Relaxed crystal structures

NaBa3SbO6 (R-3c), relaxed in r2SCAN:
{"group": "R-3c", "cell": {"a": 10.283, "c": 11.956}, "sites": [["Na", "6a", 0, 0, 0.25], ["Ba", "18e", 0.3501, 0, 0.25], ["Sb", "6b", 0, 0, 0], ["O", "36f", 0.0177, 0.1677, 0.4012]]}

LiCa3SbO6 (R-3c), relaxed in r2SCAN:
{"group": "R-3c", "cell": {"a": 9.387, "c": 10.824}, "sites": [["Li", "6a", 0, 0, 0.25], ["Ca", "18e", 0.3457, 0, 0.25], ["Sb", "6b", 0, 0, 0], ["O", "36f", 0.0333, 0.1864, 0.3945]]}

NaCa3SbO6 (R-3c), relaxed in r2SCAN:
{"group": "R-3c", "cell": {"a": 9.39, "c": 11.205}, "sites": [["Na", "6a", 0, 0, 0.25], ["Ca", "18e", 0.3444, 0, 0.25], ["Sb", "6b", 0, 0, 0], ["O", "36f", 0.0358, 0.1905, 0.3998]]}

Ga3SbO7 (R-3c), relaxed in r2SCAN:
{"group": "R-3c", "cell": {"a": 8.202, "c": 12.595}, "sites": [["O", "6a", 0, 0, 0.25], ["Ga", "18e", 0.2241, 0, 0.25], ["Sb", "6b", 0, 0, 0], ["O", "36f", 0.0987, 0.2319, 0.4135]]}

Ga3SbO7 (R3c), relaxed in r2SCAN:
{"group": "R3c", "cell": {"a": 7.703, "c": 14.752}, "sites": [["O", "6a", 0, 0, 0.25], ["Ga", "18b", 0.217, -0.0377, 0.2853], ["Sb", "6a", 0, 0, -0.0182], ["O", "18b", 0.1418, 0.2397, 0.3985], ["O", "18b", 0.9184, 0.7518, 0.5463]]}

Sc3SbO7 (R-3c), relaxed in r2SCAN:
{"group": "R-3c", "cell": {"a": 8.682, "c": 12.344}, "sites": [["O", "6a", 0, 0, 0.25], ["Sc", "18e", 0.2277, 0, 0.25], ["Sb", "6b", 0, 0, 0], ["O", "36f", 0.0841, 0.2233, 0.415]]}

Sc3SbO7 (R-3), relaxed in r2SCAN:
{"group": "R-3", "cell": {"a": 8.508, "c": 11.987}, "sites": [["O", "6c", 0, 0, 0.2706], ["Sc", "18f", 0.2006, -0.0379, 0.2218], ["Sb", "3a", 0, 0, 0], ["Sb", "3b", 0, 0, 0.5], ["O", "18f", 0.0307, 0.2255, 0.4184], ["O", "18f", 0.2023, 0.1592, 0.0994]]}

Na3ZrSbO6 (R-3c), relaxed in r2SCAN:
{"group": "R-3c", "cell": {"a": 9.616, "c": 11.073}, "sites": [["Zr", "6a", 0, 0, 0.25], ["Na", "18e", 0.3524, 0, 0.25], ["Sb", "6b", 0, 0, 0], ["O", "36f", 0.0184, 0.1677, 0.3837]]}

NaCd3SbO6 (R-3c), relaxed in r2SCAN:
{"group": "R-3c", "cell": {"a": 9.456, "c": 11.368}, "sites": [["Na", "6a", 0, 0, 0.25], ["Cd", "18e", 0.3211, 0, 0.25], ["Sb", "6b", 0, 0, 0], ["O", "36f", 0.068, 0.1974, 0.4008]]}
